Relaxed structures: amorphous Sb47Ge23Te30

A learned potential made each cell by melting and quenching, and DFT then relaxed it at 0 K.

A cell of the glass, with its volume free (Ge23Sb46Te30), relaxed in r2SCAN+rVV10:
99
Lattice="14.6309 0 0 0 14.6309 0 0 0 14.6309" pbc="T T T"
Ge 7.722 8.953 0.017
Te 7.311 0.888 0.346
Sb 13.739 10.823 0.319
Ge 2.812 8.674 0.739
Sb 11.418 5.79 0.912
Sb 4.247 3.993 0.996
Sb 10.125 9.681 1.123
Ge 2.006 0.271 1.363
Te 12.652 13.269 1.388
Te 1.443 4.186 1.488
Sb 10.57 1.212 1.599
Sb 6.976 6.98 1.603
Sb 5.42 11.173 1.87
Sb 1.463 11.276 1.958
Te 13.081 2.364 2.076
Ge 14.27 6.736 2.066
Te 9.012 3.518 2.53
Sb 8.14 12.044 2.579
Te 4.046 1.221 2.679
Sb 9.665 7.278 2.732
Ge 0.275 13.687 2.677
Te 2.25 7.357 3.069
Te 13.173 9.095 3.108
Ge 6.733 2.379 3.487
Sb 5.639 8.739 3.517
Sb 4.206 13.115 3.897
Ge 10.35 0.287 4.126
Te 5.849 4.862 4.218
Sb 10.95 12.303 4.165
Ge 1.054 9.551 4.261
Sb 8.195 9.804 4.459
Ge 6.837 13.287 4.595
Sb 11.891 3.962 4.674
Te 14.359 5.308 4.666
Ge 8.04 0.816 5.039
Ge 14.19 14.484 4.953
Ge 12.226 1.394 5.373
Sb 3.194 3.707 5.417
Sb 12.364 7.313 5.671
Te 3.896 10.657 5.734
Te 13.506 12.073 5.693
Ge 8.016 5.335 5.752
Te 1.732 0.261 6.409
Sb 6.878 11.371 6.511
Te 3.145 6.257 6.644
Sb 9.668 12.483 6.813
Te 0.018 8.549 7.011
Te 6.968 7.548 7.069
Ge 8.839 0.352 7.307
Ge 4.724 2.568 7.388
Sb 1.079 2.908 7.418
Te 11.501 5.004 7.374
Te 10.695 9.337 7.393
Sb 5.049 14.489 7.554
Te 7.158 3.614 7.773
Sb 11.261 1.189 7.942
Sb 2.705 10.27 8.236
Sb 11.963 13.103 8.558
Sb 0.273 6.244 8.741
Sb 1.204 12.778 8.78
Sb 9.187 7.37 8.876
Ge 3.914 5.631 9.08
Ge 7.203 14.578 9.094
Ge 6.461 5.882 9.299
Sb 12.746 9.846 9.4
Sb 3.136 3.074 9.5
Sb 3.499 14.149 9.94
Sb 7.531 12.03 10.032
Sb 13.476 3.299 10.096
Sb 2.375 7.417 10.371
Ge 10.969 2.225 10.453
Te 12.814 7.239 10.538
Sb 4.226 11.281 10.54
Ge 10.121 12.9 10.503
Ge 8.448 9.257 10.744
Te 5.826 8.543 10.896
Te 0.119 0.895 10.969
Sb 9.699 4.527 10.986
Te 1.135 10.998 11.208
Ge 7.494 1.016 11.285
Te 7.023 3.619 11.446
Te 11.199 10.839 11.743
Sb 9.977 0.376 12.236
Te 13.509 4.409 12.741
Sb 1.898 5.809 12.789
Te 8.693 7.37 12.751
Sb 5.673 14.505 12.89
Sb 7.53 12.293 12.967
Te 3.513 2.783 13.14
Sb 0.216 12.884 13.124
Sb 13.604 1.603 13.54
Sb 5.593 10.142 13.46
Sb 10.369 3.731 13.694
Sb 11.356 7.993 13.698
Te 0.511 8.03 14.012
Te 4.351 6.638 14.141
Sb 2.774 12.847 14.502
Ge 1.365 2.103 14.551
Sb 7.593 3.741 14.575

A cell of the glass, with its volume free (Ge23Sb48Te30), relaxed in r2SCAN+rVV10:
101
Lattice="14.8533 0 0 0 14.8533 0 0 0 14.8533" pbc="T T T"
Te 9.849 8.14 0.226
Sb 9.83 2.168 0.299
Sb 10.289 14.208 0.33
Te 14.383 8.857 0.385
Ge 12.486 10.769 0.512
Ge 5.141 13.61 0.731
Ge 3.708 0.857 0.933
Sb 0.963 1.137 1.171
Sb 12.623 2.196 1.221
Sb 4.583 5.184 1.498
Te 3.021 12.391 1.672
Ge 13.509 12.509 1.859
Te 1.231 4.912 1.97
Sb 10.409 10.293 2.006
Sb 7.592 1.872 2.118
Sb 13.236 4.838 2.177
Te 9.762 5.019 2.36
Sb 7.382 13.726 2.356
Ge 11.786 14.098 2.549
Ge 0.843 9.387 2.721
Sb 3.584 9.822 2.77
Te 6.657 10.615 2.787
Sb 7.682 6.928 2.864
Te 4.143 1.568 3.419
Ge 14.275 11.142 3.668
Sb 6.037 4.752 3.981
Te 0.826 0.089 4.231
Ge 13.075 0.661 4.221
Ge 9.068 1.354 4.269
Sb 4.14 6.951 4.328
Sb 12.5 7.526 4.257
Ge 5.694 14.486 4.3
Ge 1.731 5.742 4.435
Sb 9.917 13.589 4.394
Ge 0.277 7.783 4.554
Sb 11.944 10.312 4.714
Sb 12.965 3.302 4.799
Sb 10.114 3.794 4.893
Te 8.875 8.187 5.177
Ge 2.936 11.256 5.192
Ge 0.752 12.487 5.184
Sb 6.857 10.324 5.589
Te 7.069 1.109 6.004
Sb 1.316 3.59 6.011
Te 4.791 12.875 6.178
Te 12.088 14.295 6.447
Sb 3.773 2.249 6.739
Sb 12.268 6.128 6.786
Ge 0.484 8.786 6.867
Sb 9.063 11.61 7
Te 4.588 7.89 7.129
Ge 14.3 12.917 7.223
Sb 7.634 4.371 7.465
Te 13.358 10.438 7.537
Sb 2.71 10.084 7.641
Sb 10.513 8.168 7.89
Sb 8.825 14.407 8.044
Ge 1.275 5.197 8.086
Ge 14.406 6.931 8.2
Ge 2.333 0.863 8.617
Ge 3.493 6.056 8.717
Sb 5.043 3.885 8.756
Sb 8.144 6.821 8.913
Sb 1.618 13.052 8.947
Te 7.174 10.798 9.046
Sb 14.7 1.789 9.139
Te 11.833 4.015 9.544
Sb 7.952 2.412 9.657
Sb 6.635 13.503 9.737
Te 10.867 14.288 10.205
Sb 1.165 3.954 10.437
Ge 10.098 5.896 10.45
Te 3.916 1.255 10.676
Te 11.461 8.089 10.704
Sb 13.934 6.112 10.864
Sb 14.79 14.325 10.901
Te 1.271 8.307 11.111
Te 3.306 12.01 11.122
Sb 10.402 2.145 11.252
Te 5.659 8.35 11.277
Sb 3.52 6.553 11.418
Te 13.853 10.887 11.484
Sb 6.956 4.256 11.689
Sb 9.553 11.043 11.966
Sb 8.427 13.705 12.057
Sb 2.416 14.483 12.417
Te 9.513 4.923 12.799
Ge 11.967 11.65 13.115
Sb 1.353 10.332 13.233
Te 6.615 1.986 13.311
Sb 13.078 2.915 13.261
Te 5.777 12.523 13.304
Sb 12.541 14.265 13.386
Te 1.043 2.501 13.493
Te 13.025 5.625 13.835
Ge 5.971 8.563 13.881
Sb 4.216 3.08 14.344
Sb 8.12 10.361 14.475
Te 6.725 6.086 14.709
Te 3.5 8.497 14.762
Sb 0.135 13.525 14.817

A cell of the glass, with its volume free (Ge23Sb46Te30), relaxed in r2SCAN+rVV10:
99
Lattice="14.7333 0 0 0 14.7333 0 0 0 14.7333" pbc="T T T"
Ge 11.359 3.033 0.201
Te 12.888 13.879 0.307
Sb 5.716 10.393 0.778
Te 1.798 7.535 1.142
Ge 1.394 0.74 1.315
Te 13.652 3.593 1.267
Sb 9.932 10.379 1.391
Sb 5.177 14.635 1.57
Te 5.457 6.186 1.74
Sb 2.68 13.138 1.676
Te 2.809 2.903 1.793
Te 7.515 2.438 1.857
Sb 7.611 8.592 1.895
Sb 12.299 8.679 1.965
Ge 9.943 3.374 2.2
Ge 6.603 12.439 2.258
Sb 9.22 13.049 2.301
Sb 13.731 0.91 2.534
Sb 14.645 10.296 2.497
Te 9.984 5.913 3.12
Ge 3.202 5.992 3.124
Te 3.473 10.119 3.595
Sb 13.843 12.872 3.661
Sb 6.879 5.155 3.972
Te 10.859 1.78 4.078
Sb 8.128 0.91 4.221
Sb 13.823 6.856 4.176
Ge 3.059 2.269 4.322
Te 4.527 0.123 4.412
Sb 7.724 9.407 4.675
Sb 5.783 11.522 4.687
Ge 3.791 7.806 4.75
Sb 11.318 9.966 4.963
Sb 0.532 1.588 5.188
Sb 11.323 12.824 5.195
Sb 14.207 9.538 5.287
Te 4.331 4.314 5.358
Sb 11.677 5.363 5.475
Sb 1.253 13.436 5.498
Sb 0.977 5.327 5.811
Sb 6.193 7.305 5.848
Sb 7.459 2.898 6.316
Te 8.227 12.826 6.42
Sb 1.958 7.867 6.717
Sb 9.862 6.954 7.122
Sb 6.071 0.542 7.307
Ge 11.086 9.323 7.529
Sb 13.653 2.154 7.618
Sb 3.7 11.558 7.638
Te 9.914 2.577 7.711
Te 3.541 1.747 7.775
Ge 14.731 12.776 7.786
Te 12.178 13.182 7.847
Te 13.824 4.977 7.92
Ge 6.36 11.889 8.111
Te 13.463 8.558 8.467
Te 7.058 9.465 8.787
Te 6.56 4.78 9.04
Sb 3.792 7.56 8.958
Ge 0.197 10.676 9.231
Ge 9.52 10.064 9.357
Sb 3.397 13.792 9.549
Ge 9.048 4.165 9.612
Sb 10.947 6.08 9.62
Sb 0.864 2.073 9.698
Ge 0.744 14.168 9.671
Te 7.118 0.978 9.944
Sb 2.737 10.048 10.068
Te 2.409 5.462 10.248
Ge 6.91 13.077 10.22
Ge 4.918 2.779 10.28
Te 9.52 12.567 10.339
Te 9.949 8.242 11.208
Sb 11.911 0.815 11.265
Sb 13.303 11.152 11.327
Ge 13.901 13.715 11.506
Sb 13.911 2.69 11.984
Te 9.106 3.025 11.995
Sb 7.32 5.842 12.139
Ge 3.57 12.89 12.107
Sb 0.046 6.983 12.242
Ge 6.035 12.581 12.444
Te 3.368 0.874 12.455
Te 5.165 7.732 12.567
Ge 3.62 5.609 12.659
Te 5.536 3.802 13.039
Sb 10.985 4.961 13.09
Sb 2.011 8.932 13.114
Sb 7.276 10.349 13.087
Sb 9.982 11.334 13.339
Sb 0.631 0.272 13.431
Te 7.018 14.685 13.646
Sb 14.727 10.796 13.832
Ge 11.141 0.706 13.862
Ge 1.896 12.658 13.916
Te 12.565 7.722 14.021
Sb 1.377 5.286 14.196
Ge 9.331 13.763 14.416
Te 8.899 6.26 14.524

A cell of the glass, with its volume free (Ge23Sb48Te30), relaxed in r2SCAN+rVV10:
101
Lattice="14.6901 0 0 0 14.6901 0 0 0 14.6901" pbc="T T T"
Sb 3.697 7.666 0.24
Te 5.416 1.005 0.411
Te 9.712 14.087 0.352
Te 12.301 6.57 0.8
Sb 9.687 8.29 1.067
Sb 12.968 0.491 1.422
Sb 2.352 14.197 1.431
Sb 4.549 12.237 1.6
Sb 14.498 12.724 1.582
Sb 7.698 2.37 1.666
Sb 14.052 8.574 1.707
Te 11.476 10.501 1.742
Te 1.172 6.302 1.751
Te 7.132 9.86 1.929
Te 6.614 6.334 2.418
Sb 0.463 1.931 2.636
Te 10.371 3.913 2.592
Sb 3.457 3.387 2.763
Ge 9.72 13.092 2.935
Te 2.976 10.276 2.992
Sb 4.374 0.669 3.137
Ge 6.056 3.924 3.259
Sb 9.302 6.467 3.467
Ge 11.506 0.12 3.596
Te 8.005 0.52 3.791
Sb 14.151 4.335 3.882
Sb 2.695 7.001 4.078
Ge 14.267 11.923 4.162
Ge 7.128 9.866 4.55
Ge 10.34 2.107 4.738
Sb 13.316 9.507 4.839
Sb 9.749 10.143 5.043
Ge 1.866 11.628 4.977
Ge 0.517 0.721 5.075
Ge 13.219 13.928 5.122
Sb 2.116 4.393 5.186
Te 5.775 11.979 5.384
Sb 5.831 7.654 5.545
Te 2.751 14.002 5.573
Ge 6.353 3.697 5.689
Ge 0.925 8.222 5.675
Te 11.686 6.536 5.849
Sb 5.974 1.079 6.093
Te 12.766 3.068 6.095
Sb 9.564 12.726 6.234
Te 8.798 4.451 6.346
Ge 10.032 8.277 6.921
Ge 2.215 10.024 6.864
Sb 14.287 6.328 7.076
Ge 7.969 6.89 7.057
Sb 0.703 2.285 7.22
Ge 13.021 10.577 7.343
Ge 4.553 9.169 7.452
Sb 12.179 13.075 7.51
Sb 4.613 4.57 7.581
Sb 7.107 12.588 7.807
Te 3.76 1.901 7.995
Te 10.152 1.325 8.242
Ge 0.374 9.92 8.547
Ge 2.18 12.836 8.596
Sb 7.349 1.239 8.669
Te 0.157 0.027 8.907
Te 6.747 9.976 8.909
Sb 11.317 9.297 9.006
Ge 6.772 3.959 9.226
Te 3.372 7.667 9.302
Sb 13.766 7.768 9.509
Sb 6.994 6.795 9.573
Te 12.576 4.455 9.796
Sb 9.735 4.273 10.02
Te 1.337 4.865 10.022
Te 4.099 13.718 10.267
Sb 9.358 11.804 10.448
Sb 12.075 12.865 10.518
Te 0.966 11.344 10.631
Sb 10.87 0.702 10.999
Sb 9.472 6.989 11.035
Ge 2.951 9.487 11.132
Ge 13.076 2.33 11.319
Sb 1.129 2.238 11.431
Te 6.022 2.932 11.572
Te 7.717 13.909 11.587
Sb 5.059 11.093 11.694
Sb 5.72 5.719 12.297
Ge 0.69 5.944 12.361
Te 12.684 9.344 12.438
Sb 12.582 6.108 12.551
Sb 9.204 3.149 12.722
Te 0.126 14.382 12.927
Ge 1.908 8.072 12.983
Sb 9.147 10.379 12.983
Sb 2.935 14.378 13.069
Te 5.93 8.677 13.294
Sb 8.392 5.892 13.517
Te 12.137 3.335 13.638
Sb 1.396 3.887 13.92
Sb 3.206 11.625 13.852
Sb 11.529 11.714 13.856
Sb 0.25 9.929 13.98
Sb 7.541 12.552 14.102
Sb 4.142 4.807 14.513

A cell of the glass, with its volume free (Ge23Sb46Te30), relaxed in r2SCAN+rVV10:
99
Lattice="14.6449 0 0 0 14.6449 0 0 0 14.6449" pbc="T T T"
Sb 3.456 12.714 0.118
Te 1.56 0.525 0.325
Te 12.347 13.014 0.397
Te 2.905 6.537 0.56
Sb 12.135 8.491 0.672
Te 4.722 2.202 0.813
Sb 0.51 3.616 1.147
Sb 11.08 1.112 1.321
Sb 9.759 7.012 1.385
Sb 7.298 13.657 1.702
Te 14.125 6.106 2.165
Te 2.217 10.655 2.213
Ge 11.529 5.002 2.262
Sb 12.893 10.755 2.38
Sb 4.162 8.307 2.503
Te 9.079 3.031 2.576
Sb 3 3.519 2.783
Te 6.125 5.766 2.82
Ge 0.301 14.438 2.786
Sb 6.351 1.401 3.017
Te 13.604 2.159 3.09
Sb 10.066 10.656 3.077
Sb 9.654 13.58 3.419
Ge 8.103 7.447 3.52
Ge 2.254 1.114 3.817
Te 6.724 9.749 3.786
Te 4.358 14.092 4.043
Sb 1.394 5.457 4.65
Te 13.55 8.79 4.706
Ge 2.988 7.671 4.885
Te 11.331 5.314 4.974
Te 13.422 12.836 4.98
Sb 9.295 2.659 5.398
Sb 11.858 1.305 5.628
Ge 9.528 7.154 5.615
Ge 1.311 9.447 5.584
Sb 1.525 12.166 5.587
Te 8.084 14.61 5.584
Sb 10.432 9.772 5.833
Sb 5.707 4.423 6.111
Ge 4.927 0.835 6.304
Sb 7.741 10.693 6.334
Te 2.263 1.69 6.469
Sb 13.995 6.551 6.529
Ge 3.068 4.286 6.554
Sb 5.102 7.243 6.831
Ge 11.735 12.123 7.078
Te 4.179 11.143 7.348
Sb 13.586 2.916 7.361
Te 1.082 8.324 7.979
Ge 7.121 8.655 7.983
Te 11.041 0.025 8.055
Ge 8.927 6.991 8.072
Sb 0.574 13.391 8.083
Ge 4.689 13.648 8.063
Sb 6.959 3.006 8.316
Te 11.359 4.182 8.626
Ge 13.483 0.689 8.971
Ge 3.208 4.645 8.986
Te 13.448 11.427 9.013
Sb 10.911 8.41 9.186
Sb 8.797 11.607 9.17
Sb 7.123 13.99 9.213
Ge 8.057 5.146 9.543
Sb 4.018 7.172 9.531
Sb 12.974 6.377 9.598
Sb 0.697 4.159 9.747
Te 4.682 2.706 10.014
Sb 2.895 10.988 10.021
Sb 2.778 13.897 10.013
Ge 7.123 9.755 10.226
Te 9.133 1.766 11.028
Te 10.527 12.815 11.1
Sb 6.155 6.001 11.219
Ge 5.257 10.922 11.283
Sb 9.984 4.4 11.365
Sb 1.247 2.057 11.647
Ge 6.39 13.061 11.562
Te 13.966 8.712 11.694
Sb 13.155 1.091 11.885
Sb 10.248 7.798 11.917
Ge 7.617 8.1 11.972
Te 1.017 4.802 12.551
Sb 12.874 6.277 12.643
Te 4.606 14.578 12.643
Sb 1.423 11.902 12.82
Ge 8.564 13.052 12.8
Ge 7.128 2.307 12.864
Sb 2.729 8.351 13.074
Sb 11.385 10.227 13.121
Ge 14.349 13.874 13.564
Sb 4.85 10.162 13.805
Te 12.224 2.917 14.011
Te 8.495 4.448 13.966
Sb 8.634 0.552 14.347
Sb 5.826 5.686 14.49
Sb 0.618 9.719 14.521
Te 8.951 11.082 14.48
Sb 7.05 8.381 14.587

A cell of the glass, with its volume free (Ge23Sb48Te30), relaxed in r2SCAN+rVV10:
101
Lattice="14.8328 0 0 0 14.8328 0 0 0 14.8328" pbc="T T T"
Sb 6.063 11.595 0.126
Te 14.18 1.373 0.222
Sb 2.971 4.362 0.225
Sb 7.039 5.072 0.443
Ge 9.32 6.513 0.492
Te 13.029 12.187 0.455
Sb 0.192 4.074 0.972
Ge 5.422 7.204 1.103
Te 2.898 0.451 1.639
Sb 3.773 11.029 1.836
Ge 9.846 2.813 1.965
Ge 3.492 6.115 2.136
Sb 11.182 11.047 2.255
Sb 1.212 7.413 2.434
Sb 12.741 8.607 2.393
Te 7.138 13.801 2.378
Ge 0.331 0.307 2.451
Ge 10.664 6.914 2.506
Te 10.897 0.515 2.646
Sb 5.86 9.223 2.819
Te 7.427 3.506 2.869
Sb 0.23 12.431 3.028
Te 11.528 4.495 3.135
Sb 4.242 13.373 3.696
Sb 14.793 4.616 3.851
Sb 7.991 11.666 3.993
Te 9.121 8.271 4.116
Sb 1.899 9.534 4.25
Sb 4.62 5.322 4.377
Sb 8.324 0.803 4.491
Sb 14.24 1.824 4.508
Sb 12.57 12.323 4.525
Sb 4.369 8.124 5.094
Te 1.776 13.017 5.424
Te 5.626 1.285 5.464
Sb 2.066 1.711 5.578
Sb 2.21 4.588 5.726
Te 5.643 11.511 5.748
Sb 9.38 13.33 5.944
Ge 8.987 5.178 5.997
Ge 12.897 10.042 6.012
Ge 10.765 8.645 6.136
Sb 0.315 8.524 6.437
Te 9.796 2.608 6.617
Te 11.37 6.286 6.968
Sb 6.84 8.136 7.157
Ge 6.192 0.271 7.744
Sb 7.259 12.684 7.805
Te 13.434 0.839 7.944
Te 9.113 9.811 7.869
Sb 14.355 5.171 8
Ge 1.141 1.522 8.098
Te 4.402 3.381 8.087
Te 7.542 5.654 8.237
Te 3.021 6.885 8.222
Ge 8.244 1.505 8.433
Ge 1.33 10.127 8.367
Te 12.291 10.833 8.519
Sb 3.869 10.985 8.591
Sb 12.358 3.174 9.144
Sb 14.701 12.195 9.279
Sb 2.38 14.294 9.263
Te 9.842 14.351 9.26
Sb 5.073 8.503 9.418
Ge 0.996 3.554 9.507
Sb 4.714 1.017 9.838
Ge 14.2 6.96 10.016
Sb 11.778 8.152 10.035
Sb 3.246 4.636 10.34
Sb 1.433 8.569 10.549
Te 7.956 2.91 10.604
Te 7.234 10.35 11.167
Sb 5.726 13.269 11.171
Sb 10.716 1.286 11.343
Sb 14.124 2.866 11.433
Sb 3.375 11.569 11.436
Te 10.984 5.541 11.491
Sb 8.44 7.749 11.605
Sb 10.606 11.998 11.674
Sb 1.351 0.267 11.94
Ge 13.702 5.415 11.875
Sb 0.121 10.924 11.906
Te 12.677 13.948 11.884
Te 6.214 6.119 12.101
Sb 8.089 0.309 12.195
Te 3.118 2.372 12.392
Sb 12.392 9.679 12.486
Ge 5.161 10.131 12.855
Sb 2.339 6.609 13.258
Ge 4.755 7.763 13.595
Ge 5.182 13.81 13.712
Te 9.31 12.857 13.992
Ge 11.071 5.284 14.121
Sb 2.569 13.475 14.122
Te 10.176 2.854 14.189
Te 8.937 8.799 14.194
Ge 13.501 5.84 14.307
Te 6.496 1.148 14.415
Ge 13.575 8.292 14.676
Ge 11.604 14.475 14.748
Sb 1.392 8.925 14.78
